Relaxed structures: F-43m AlP(111)A on R-3m YOF(0001)

4 cells of AlP(111)A on 4 of YOF(0001), with [10-1] along [1-210]; the film is strained by −2.0% and −2.0% in the plane and +1.1% along its normal. The learned potential PET-MAD placed the film on the substrate, for up to three pairs of terminations. DFT then relaxed up to 6 Å on each side of the interface, with the rest of the substrate held and the rest of the film rigid, and the same atoms of each slab alone.

The interface (28 Al, 24 F, 24 O, 28 P and 24 Y atoms), relaxed in r2SCAN+rVV10:
128
Lattice="7.5721 0 0 -3.786 6.5576 0 0 0 53.76" pbc="T T F"
F 1.896 1.097 6.945
F 5.682 1.097 6.945
F 0.003 4.375 6.945
F 3.789 4.375 6.945
Y 0 2.186 8.007
Y 3.786 2.186 8.007
Y -1.893 5.464 8.007
Y 1.893 5.464 8.007
O 0.001 0 8.578
O 3.788 0 8.578
O -1.891 3.279 8.578
O 1.895 3.279 8.578
O 0 2.186 10.263
O 3.787 2.186 10.263
O -1.893 5.465 10.263
O 1.894 5.465 10.263
Y -0.001 0.001 10.826
Y 3.785 0.001 10.826
Y -1.894 3.279 10.826
Y 1.892 3.279 10.826
F 1.893 1.093 11.885
F 5.679 1.093 11.885
F 0 4.372 11.885
F 3.786 4.372 11.885
F 0 0 13.241
F 3.786 0 13.241
F -1.893 3.279 13.241
F 1.893 3.279 13.241
Y 1.893 1.093 14.288
Y 5.679 1.093 14.288
Y 0 4.372 14.288
Y 3.786 4.372 14.288
O 0 2.186 14.843
O 3.786 2.186 14.843
O -1.893 5.465 14.843
O 1.893 5.465 14.843
O 1.893 1.093 16.56
O 5.679 1.093 16.56
O 0 4.372 16.56
O 3.786 4.372 16.56
Y 0 2.186 17.116
Y 3.786 2.186 17.116
Y -1.893 5.465 17.116
Y 1.893 5.465 17.116
F 0 0 18.162
F 3.786 0 18.162
F -1.893 3.279 18.162
F 1.893 3.279 18.162
F 0.014 2.194 19.531
F 3.772 2.194 19.531
F 1.893 5.448 19.531
F -1.893 5.465 19.519
Y 3.787 0.001 20.564
Y 7.571 0.001 20.564
Y 1.893 3.279 20.61
Y 5.679 3.277 20.564
O 1.893 1.079 21.148
O 5.679 1.093 21.091
O -0.012 4.378 21.148
O 3.797 4.378 21.148
O 3.834 0.028 22.827
O 7.524 0.028 22.827
O 5.679 3.223 22.827
O 1.893 3.279 22.873
Y 1.893 1.048 23.412
Y 5.679 1.093 23.36
Y -0.039 4.394 23.412
Y 3.824 4.394 23.412
F -1.893 5.465 24.119
F 0.002 2.187 24.469
F 3.783 2.187 24.469
F 1.893 5.462 24.469
Al 0.12 2.255 26.365
Al 3.666 2.254 26.365
Al 1.893 5.326 26.365
P 1.893 0.85 26.653
P -0.21 4.493 26.652
P 3.996 4.492 26.653
P 5.679 1.092 26.762
Al 1.893 1.081 29.008
Al -0.009 4.377 29.008
Al 3.796 4.376 29.008
Al 5.679 1.092 29.149
P -1.893 3.295 29.891
P 1.893 3.278 29.858
P -3.771 6.548 29.891
P -0.015 6.548 29.891
Al -1.893 3.278 32.248
Al 1.893 3.278 32.248
Al -3.786 6.557 32.248
Al 0 6.557 32.248
P 0 2.185 33.073
P 3.786 2.185 33.073
P -1.893 5.464 33.073
P 1.893 5.464 33.073
Al 0 2.185 35.436
Al 3.786 2.185 35.436
Al -1.893 5.464 35.436
Al 1.893 5.464 35.436
P 1.893 1.092 36.261
P 5.679 1.092 36.261
P 0 4.371 36.261
P 3.786 4.371 36.261
Al 1.893 1.092 38.624
Al 5.679 1.092 38.624
Al 0 4.371 38.624
Al 3.786 4.371 38.624
P -1.893 3.278 39.45
P 1.893 3.278 39.45
P -3.786 6.557 39.45
P 0 6.557 39.45
Al -1.893 3.278 41.813
Al 1.893 3.278 41.813
Al -3.786 6.557 41.813
Al 0 6.557 41.813
P 0.001 2.191 42.58
P -1.889 5.461 42.577
P 1.888 5.46 42.58
P 3.785 2.186 42.784
Al -0.008 2.347 44.915
Al -1.763 5.377 44.915
Al 1.743 5.381 44.913
Al 3.77 2.188 45.248
P 1.8 1.038 45.823
P 5.747 1.048 45.816
P 3.773 4.466 45.828
P -0.007 4.369 46.005
Al 7.555 0.002 46.739

The strained slab of F-43m AlP(111)A alone (28 Al and 28 P atoms), relaxed in r2SCAN+rVV10:
56
Lattice="7.5721 0 0 -3.786 6.5576 0 0 0 33.6" pbc="T T F"
Al 0.143 2.267 6.713
Al 3.64 2.265 6.713
Al 1.892 5.296 6.713
P 1.891 0.825 6.773
P 5.678 1.09 6.838
P -0.23 4.502 6.773
P 4.014 4.5 6.773
Al 1.893 1.078 9.147
Al -0.01 4.374 9.147
Al 3.796 4.374 9.147
Al 5.679 1.09 9.258
P -1.892 3.288 10.033
P 1.893 3.275 10.017
P -3.775 6.548 10.033
P -0.011 6.548 10.033
Al 1.894 3.273 12.392
Al 5.68 3.273 12.392
Al 0.001 6.552 12.392
Al 3.787 6.552 12.392
P 0.001 2.18 13.218
P 3.787 2.18 13.218
P -1.892 5.459 13.218
P 1.894 5.459 13.218
Al 0.001 2.18 15.581
Al 3.787 2.18 15.581
Al -1.892 5.459 15.581
Al 1.894 5.459 15.581
P 1.894 1.087 16.406
P 5.68 1.087 16.406
P 0.001 4.366 16.406
P 3.787 4.366 16.406
Al 1.894 1.087 18.769
Al 5.68 1.087 18.769
Al 0.001 4.366 18.769
Al 3.787 4.366 18.769
P 1.894 3.273 19.594
P 5.68 3.273 19.594
P 0.001 6.552 19.594
P 3.787 6.552 19.594
Al 1.894 3.273 21.957
Al 5.68 3.273 21.957
Al 0.001 6.552 21.957
Al 3.787 6.552 21.957
P 0.002 2.186 22.725
P -1.889 5.456 22.722
P 1.889 5.456 22.725
P 3.786 2.181 22.929
Al -0.007 2.342 25.06
Al -1.762 5.372 25.06
Al 1.744 5.376 25.057
Al 3.771 2.183 25.393
P 1.801 1.033 25.968
P 5.748 1.044 25.96
P 3.774 4.462 25.973
P -0.006 4.364 26.149
Al 3.77 6.555 26.884

The interface (28 Al, 24 F, 24 O, 28 P and 24 Y atoms), relaxed in r2SCAN+rVV10:
128
Lattice="7.5721 0 0 -3.786 6.5576 0 0 0 53.76" pbc="T T F"
F 1.896 1.097 6.611
F 5.682 1.097 6.611
F 0.003 4.375 6.611
F 3.789 4.375 6.611
Y 0 2.186 7.673
Y 3.786 2.186 7.673
Y -1.893 5.464 7.673
Y 1.893 5.464 7.673
O 0.001 0 8.244
O 3.788 0 8.244
O -1.891 3.279 8.244
O 1.895 3.279 8.244
O 0 2.186 9.929
O 3.787 2.186 9.929
O -1.893 5.465 9.929
O 1.894 5.465 9.929
Y -0.001 0.001 10.492
Y 3.785 0.001 10.492
Y -1.894 3.279 10.492
Y 1.892 3.279 10.492
F 1.893 1.093 11.551
F 5.679 1.093 11.551
F 0 4.372 11.551
F 3.786 4.372 11.551
F 0 0 12.907
F 3.786 0 12.907
F -1.893 3.279 12.907
F 1.893 3.279 12.907
Y 1.893 1.093 13.954
Y 5.679 1.093 13.954
Y 0 4.372 13.954
Y 3.786 4.372 13.954
O 0 2.186 14.509
O 3.786 2.186 14.509
O -1.893 5.465 14.509
O 1.893 5.465 14.509
O 1.893 1.093 16.226
O 5.679 1.093 16.226
O 0 4.372 16.226
O 3.786 4.372 16.226
Y 0 2.186 16.782
Y 3.786 2.186 16.782
Y -1.893 5.465 16.782
Y 1.893 5.465 16.782
F 0 0 17.828
F 3.786 0 17.828
F -1.893 3.279 17.828
F 1.893 3.279 17.828
F -0.012 2.157 19.187
F 3.798 2.157 19.187
F -1.893 5.468 19.195
F 1.893 5.493 19.198
Y -1.893 3.287 20.24
Y 1.893 3.256 20.156
Y 0.006 6.546 20.275
Y 3.779 6.546 20.275
O 0.005 4.353 20.747
O 3.781 4.353 20.747
O 1.893 1.067 20.799
O 5.679 1.119 20.874
O 1.893 3.284 22.354
O -1.893 3.402 22.574
O -0.01 6.466 22.589
O 3.795 6.466 22.589
Y 0.085 4.293 23.016
Y 3.7 4.293 23.016
Y 1.893 1.159 23.07
Y 5.679 1.149 23.171
F 0.073 2.209 23.929
F 3.712 2.209 23.929
F 1.893 0.349 25.202
P 1.892 4.903 25.268
F 5.678 1.445 25.357
Al 5.678 0.495 26.848
Al 1.892 0.517 26.974
Al 0.303 3.978 27.046
Al 3.481 3.978 27.046
P -1.894 4.837 27.602
P 0.023 1.691 27.691
P 3.762 1.691 27.691
P 1.892 5.133 28.279
Al 0.01 1.663 30.1
Al 3.774 1.663 30.1
Al -1.894 4.888 30.072
Al 1.892 4.971 30.524
P 1.892 2.714 31.039
P 5.678 2.727 30.971
P -0.085 6.06 31.037
P 3.869 6.06 31.037
Al 1.892 2.756 33.386
Al 5.678 2.756 33.386
Al -0.001 6.035 33.386
Al 3.785 6.035 33.386
P 1.892 0.57 34.212
P 5.678 0.57 34.212
P -0.001 3.849 34.212
P 3.785 3.849 34.212
Al 1.892 0.57 36.575
Al 5.678 0.57 36.575
Al -0.001 3.849 36.575
Al 3.785 3.849 36.575
P -0.001 1.663 37.4
P 3.785 1.663 37.4
P -1.894 4.941 37.4
P 1.892 4.941 37.4
Al -0.001 1.663 39.763
Al 3.785 1.663 39.763
Al -1.894 4.941 39.763
Al 1.892 4.941 39.763
P 1.892 2.756 40.588
P 5.678 2.756 40.588
P -0.001 6.034 40.588
P 3.785 6.034 40.588
Al 1.87 2.773 42.954
Al 5.686 2.772 42.955
Al -0.006 6.025 42.955
Al 3.779 6.042 42.954
P 1.907 0.59 43.779
P 5.652 0.59 43.781
P 3.778 3.833 43.78
P -0.009 3.857 43.756
Al 1.506 0.363 46.099
Al 6.046 0.363 46.103
Al -0.012 3.862 46.128
Al 3.772 4.289 46.1
P -0.01 1.727 47.132
P -1.862 4.924 47.132
P 1.836 4.926 47.135

The strained slab of F-43m AlP(111)A alone (28 Al and 28 P atoms), relaxed in r2SCAN+rVV10:
56
Lattice="7.5721 0 0 -3.786 6.5576 0 0 0 35.84" pbc="T T F"
P 5.676 2.7 7.002
Al 5.677 0.787 8.518
Al -0.239 3.657 8.517
Al 4.02 3.657 8.517
P 1.89 4.886 8.966
Al 1.891 0.516 9.409
P -0.034 1.626 9.677
P 3.816 1.627 9.677
P -1.895 4.851 9.676
Al 1.889 4.886 11.565
Al 0.013 1.597 12.011
Al 3.766 1.597 12.012
Al -1.897 4.904 12.011
P 1.889 2.781 12.711
P 0.066 5.938 12.711
P 3.712 5.938 12.71
P 5.676 2.7 12.766
Al 1.887 2.699 15.09
Al 5.673 2.699 15.09
Al -0.006 5.978 15.09
Al 3.78 5.978 15.09
P 1.887 0.513 15.915
P 5.673 0.513 15.915
P -0.006 3.792 15.915
P 3.78 3.792 15.915
Al 1.887 0.513 18.279
Al 5.673 0.513 18.279
Al -0.006 3.792 18.279
Al 3.78 3.792 18.279
P -0.006 1.606 19.104
P 3.78 1.606 19.104
P -1.899 4.885 19.104
P 1.887 4.885 19.104
Al -0.006 1.606 21.467
Al 3.78 1.606 21.467
Al -1.899 4.885 21.467
Al 1.887 4.885 21.467
P 1.887 2.699 22.292
P 5.673 2.699 22.292
P -0.006 5.978 22.292
P 3.78 5.978 22.292
Al 1.865 2.716 24.658
Al 5.681 2.715 24.659
Al -0.011 5.968 24.659
Al 3.774 5.985 24.658
P 1.901 0.533 25.483
P 5.647 0.533 25.485
P -0.014 3.8 25.46
P 3.773 3.776 25.484
Al 1.5 0.306 27.803
Al 6.041 0.306 27.807
Al -0.017 3.805 27.832
Al 3.767 4.232 27.804
P -0.016 1.67 28.836
P -1.867 4.867 28.836
P 1.83 4.87 28.839
